Relaxed structures: P4/nmm LiOH(001) on P4/nmm SnO(001)

5 cells of LiOH(001) on 4 of SnO(001), with [2-10] along [100]; the film is strained by −3.1% and −3.1% in the plane and +2.8% along its normal. The learned potential PET-MAD placed the film on the substrate, for up to three pairs of terminations. DFT then relaxed up to 6 Å on each side of the interface, with the rest of the substrate held and the rest of the film rigid, and the same atoms of each slab alone.

The interface (50 H, 50 Li, 90 O and 40 Sn atoms), relaxed in r2SCAN+rVV10:
230
Lattice="7.5945 0 0 0 7.5945 0 0 0 60.48" pbc="T T F"
Sn 3.792 1.901 7.899
Sn 7.59 1.901 7.899
Sn 3.792 5.698 7.899
Sn 7.59 5.698 7.899
O 3.792 0.004 9.061
O 7.589 0.004 9.061
O 1.893 1.902 9.061
O 5.69 1.902 9.061
O 3.792 3.801 9.061
O 7.589 3.801 9.061
O 1.893 5.699 9.061
O 5.69 5.699 9.061
Sn 1.894 0.003 10.214
Sn 5.692 0.003 10.214
Sn 1.894 3.801 10.214
Sn 5.692 3.801 10.214
Sn 0 1.899 12.805
Sn 3.797 1.899 12.805
Sn 0 5.696 12.805
Sn 3.797 5.696 12.805
O 0 0 13.957
O 3.797 0 13.957
O 1.899 1.899 13.957
O 5.696 1.899 13.957
O 0 3.797 13.957
O 3.797 3.797 13.957
O 1.899 5.696 13.957
O 5.696 5.696 13.957
Sn 1.899 0 15.108
Sn 5.696 0 15.108
Sn 1.899 3.797 15.108
Sn 5.696 3.797 15.108
Sn 0 1.899 17.576
Sn 3.797 1.899 17.576
Sn 0 5.696 17.576
Sn 3.797 5.696 17.576
O 0 0 18.727
O 3.797 0 18.727
O 1.899 1.899 18.727
O 5.696 1.899 18.727
O 0 3.797 18.727
O 3.797 3.797 18.727
O 1.899 5.696 18.727
O 5.696 5.696 18.727
Sn 1.899 0 19.879
Sn 5.696 0 19.879
Sn 1.899 3.797 19.879
Sn 5.696 3.797 19.879
Sn 0 1.899 22.346
Sn 3.797 1.899 22.346
Sn 0 5.696 22.346
Sn 3.797 5.696 22.346
O 0 0 23.498
O 3.797 0 23.498
O 1.899 1.899 23.498
O 5.696 1.899 23.498
O 0 3.797 23.498
O 3.797 3.797 23.498
O 1.899 5.696 23.498
O 5.696 5.696 23.498
Sn 1.899 0 24.65
Sn 5.696 0 24.65
Sn 1.899 3.797 24.65
Sn 5.696 3.797 24.65
Sn 0.002 1.897 27.193
Sn 3.807 1.898 27.194
Sn 0.003 5.685 27.191
Sn 3.805 5.685 27.193
O 1.904 1.894 28.337
O 5.702 1.893 28.349
O 0.005 3.792 28.348
O 3.803 3.792 28.35
O 1.902 5.689 28.341
O 5.702 5.689 28.345
O 0.004 7.588 28.337
O 3.804 7.589 28.335
Sn 1.903 3.794 29.503
Sn 5.702 3.787 29.519
Sn 1.904 7.593 29.488
Sn 5.702 7.583 29.496
H 5.182 0.935 32.136
H 0.691 2.604 32.118
H 3.583 4.096 32.112
H 6.643 5.654 32.114
H 2.112 7.207 32.166
O 5.151 1.045 33.087
O 0.617 2.57 33.072
O 3.633 4.104 33.068
O 6.682 5.632 33.07
O 2.129 7.142 33.121
Li 6.682 1.815 33.932
Li 4.402 2.577 33.927
Li 7.441 4.1 33.935
Li 5.158 4.856 33.94
Li 3.645 0.298 34
Li 1.371 1.067 33.996
Li 2.126 3.343 33.978
Li 2.878 5.617 33.967
Li 0.602 6.386 33.969
Li 5.918 7.133 33.994
O 5.922 3.336 34.815
O 1.353 4.858 34.848
O 7.436 0.311 34.859
O 2.897 1.835 34.863
O 4.404 6.358 34.863
H 7.423 0.319 35.819
H 2.91 1.851 35.823
H 5.914 3.325 35.775
H 1.339 4.855 35.808
H 4.397 6.331 35.823
H 5.155 1.046 36.352
H 0.602 2.572 36.352
H 3.639 4.091 36.352
H 6.677 5.607 36.352
H 2.118 7.132 36.352
O 5.162 1.054 37.312
O 0.606 2.573 37.312
O 3.643 4.092 37.312
O 6.681 5.611 37.312
O 2.124 7.13 37.312
Li 3.642 0.294 38.199
Li 1.363 1.053 38.197
Li 6.68 1.813 38.199
Li 4.401 2.572 38.197
Li 2.124 3.332 38.199
Li 7.439 4.091 38.197
Li 5.161 4.851 38.199
Li 2.882 5.61 38.197
Li 0.605 6.37 38.199
Li 5.92 7.129 38.197
O 7.439 0.294 39.084
O 2.882 1.813 39.084
O 5.92 3.332 39.084
O 1.363 4.851 39.084
O 4.401 6.37 39.084
H 7.44 0.297 40.048
H 2.883 1.816 40.048
H 5.921 3.334 40.048
H 1.365 4.853 40.048
H 4.402 6.372 40.048
H 5.163 1.056 40.549
H 0.606 2.574 40.549
H 3.644 4.093 40.549
H 6.682 5.612 40.549
H 2.125 7.131 40.549
O 5.162 1.054 41.513
O 0.606 2.573 41.513
O 3.643 4.092 41.513
O 6.681 5.611 41.513
O 2.124 7.13 41.513
Li 3.642 0.294 42.4
Li 1.363 1.053 42.398
Li 6.68 1.813 42.4
Li 4.401 2.572 42.398
Li 2.124 3.332 42.4
Li 7.439 4.091 42.398
Li 5.161 4.851 42.4
Li 2.882 5.61 42.398
Li 0.605 6.37 42.4
Li 5.92 7.129 42.398
O 7.439 0.294 43.285
O 2.882 1.813 43.285
O 5.92 3.332 43.285
O 1.363 4.851 43.285
O 4.401 6.37 43.285
H 7.44 0.297 44.248
H 2.883 1.816 44.248
H 5.921 3.334 44.248
H 1.365 4.853 44.248
H 4.402 6.372 44.248
H 5.163 1.056 44.749
H 0.606 2.574 44.749
H 3.644 4.093 44.749
H 6.682 5.612 44.749
H 2.125 7.131 44.749
O 5.162 1.054 45.713
O 0.606 2.573 45.713
O 3.643 4.092 45.713
O 6.681 5.611 45.713
O 2.124 7.13 45.713
Li 3.642 0.294 46.6
Li 1.363 1.053 46.598
Li 6.68 1.813 46.6
Li 4.401 2.572 46.598
Li 2.124 3.332 46.6
Li 7.439 4.091 46.598
Li 5.161 4.851 46.6
Li 2.882 5.61 46.598
Li 0.605 6.37 46.6
Li 5.92 7.129 46.598
O 7.439 0.294 47.486
O 2.882 1.813 47.486
O 5.92 3.332 47.486
O 1.363 4.851 47.486
O 4.401 6.37 47.486
H 7.433 0.294 48.445
H 2.877 1.812 48.445
H 5.914 3.331 48.445
H 1.358 4.85 48.445
H 4.396 6.369 48.445
H 5.159 1.051 48.948
H 0.602 2.57 48.948
H 3.64 4.089 48.948
H 6.678 5.608 48.948
H 2.121 7.127 48.948
O 5.171 1.056 49.908
O 0.615 2.575 49.908
O 3.653 4.093 49.908
O 6.69 5.612 49.908
O 2.134 7.131 49.908
Li 3.65 0.296 50.795
Li 1.37 1.055 50.794
Li 6.688 1.815 50.795
Li 4.408 2.574 50.794
Li 2.131 3.334 50.795
Li 7.446 4.093 50.794
Li 5.169 4.853 50.795
Li 2.889 5.612 50.794
Li 0.612 6.372 50.795
Li 5.927 7.131 50.794
O 7.447 0.296 51.676
O 2.89 1.815 51.676
O 5.928 3.333 51.676
O 1.371 4.852 51.676
O 4.409 6.371 51.676
H 7.447 0.29 52.631
H 2.89 1.809 52.631
H 5.928 3.328 52.631
H 1.371 4.847 52.631
H 4.409 6.366 52.631

The strained slab of P4/nmm LiOH(001) alone (50 H, 50 Li and 50 O atoms), relaxed in r2SCAN+rVV10:
150
Lattice="7.5945 0 0 0 7.5945 0 0 0 33.6" pbc="T T F"
H 5.163 1.044 6.566
H 0.616 2.569 6.567
H 3.653 4.088 6.571
H 6.683 5.6 6.571
H 2.13 7.122 6.569
O 5.166 1.051 7.522
O 0.612 2.572 7.522
O 3.65 4.09 7.526
O 6.685 5.607 7.526
O 2.13 7.127 7.524
Li 3.647 0.293 8.407
Li 1.371 1.053 8.404
Li 6.686 1.811 8.4
Li 4.409 2.57 8.404
Li 2.13 3.331 8.407
Li 7.446 4.09 8.406
Li 5.167 4.849 8.413
Li 2.889 5.61 8.406
Li 0.61 6.368 8.406
Li 5.926 7.128 8.405
O 7.448 0.294 9.29
O 2.892 1.812 9.292
O 5.93 3.329 9.292
O 1.373 4.85 9.293
O 4.41 6.37 9.294
H 7.431 0.291 10.25
H 2.876 1.808 10.252
H 5.918 3.31 10.252
H 1.357 4.846 10.252
H 4.393 6.365 10.254
H 5.155 1.048 10.755
H 0.602 2.571 10.755
H 3.64 4.089 10.755
H 6.674 5.606 10.756
H 2.118 7.127 10.755
O 5.167 1.052 11.715
O 0.61 2.571 11.715
O 3.648 4.09 11.715
O 6.686 5.609 11.715
O 2.129 7.128 11.715
Li 3.647 0.293 12.602
Li 1.368 1.052 12.6
Li 6.685 1.812 12.602
Li 4.406 2.571 12.6
Li 2.128 3.331 12.602
Li 7.443 4.09 12.6
Li 5.166 4.85 12.602
Li 2.887 5.609 12.6
Li 0.609 6.369 12.602
Li 5.925 7.127 12.6
O 7.443 0.293 13.487
O 2.887 1.812 13.487
O 5.924 3.331 13.487
O 1.368 4.85 13.487
O 4.406 6.369 13.487
H 7.445 0.295 14.45
H 2.888 1.814 14.45
H 5.926 3.333 14.45
H 1.369 4.852 14.45
H 4.407 6.371 14.45
H 5.167 1.054 14.951
H 0.611 2.573 14.951
H 3.648 4.092 14.951
H 6.686 5.611 14.951
H 2.13 7.13 14.951
O 5.167 1.052 15.915
O 0.61 2.571 15.915
O 3.648 4.09 15.915
O 6.686 5.609 15.915
O 2.129 7.128 15.915
Li 3.647 0.293 16.802
Li 1.368 1.052 16.8
Li 6.685 1.812 16.802
Li 4.406 2.571 16.8
Li 2.128 3.331 16.802
Li 7.443 4.09 16.8
Li 5.166 4.85 16.802
Li 2.887 5.609 16.8
Li 0.609 6.369 16.802
Li 5.925 7.127 16.8
O 7.443 0.293 17.688
O 2.887 1.812 17.688
O 5.924 3.331 17.688
O 1.368 4.85 17.688
O 4.406 6.369 17.688
H 7.445 0.295 18.651
H 2.888 1.814 18.651
H 5.926 3.333 18.651
H 1.369 4.852 18.651
H 4.407 6.371 18.651
H 5.167 1.054 19.152
H 0.611 2.573 19.152
H 3.648 4.092 19.152
H 6.686 5.611 19.152
H 2.13 7.13 19.152
O 5.167 1.052 20.116
O 0.61 2.571 20.116
O 3.648 4.09 20.116
O 6.686 5.609 20.116
O 2.129 7.128 20.116
Li 3.647 0.293 21.003
Li 1.368 1.052 21.001
Li 6.685 1.812 21.003
Li 4.406 2.571 21.001
Li 2.128 3.331 21.003
Li 7.443 4.09 21.001
Li 5.166 4.85 21.003
Li 2.887 5.609 21.001
Li 0.609 6.369 21.003
Li 5.925 7.127 21.001
O 7.443 0.293 21.888
O 2.887 1.812 21.888
O 5.924 3.331 21.888
O 1.368 4.85 21.888
O 4.406 6.369 21.888
H 7.438 0.292 22.847
H 2.881 1.811 22.847
H 5.919 3.33 22.847
H 1.362 4.849 22.847
H 4.4 6.368 22.847
H 5.163 1.05 23.35
H 0.607 2.568 23.35
H 3.644 4.087 23.35
H 6.682 5.606 23.35
H 2.125 7.125 23.35
O 5.176 1.054 24.31
O 0.619 2.573 24.31
O 3.657 4.092 24.31
O 6.695 5.611 24.31
O 2.138 7.13 24.31
Li 3.655 0.295 25.197
Li 1.375 1.054 25.196
Li 6.692 1.813 25.197
Li 4.412 2.572 25.196
Li 2.136 3.332 25.197
Li 7.45 4.091 25.196
Li 5.173 4.851 25.197
Li 2.894 5.61 25.196
Li 0.617 6.37 25.197
Li 5.931 7.129 25.196
O 7.451 0.294 26.078
O 2.895 1.813 26.078
O 5.933 3.332 26.078
O 1.376 4.851 26.078
O 4.414 6.37 26.078
H 7.451 0.289 27.034
H 2.894 1.808 27.034
H 5.932 3.327 27.034
H 1.375 4.846 27.034
H 4.413 6.364 27.034
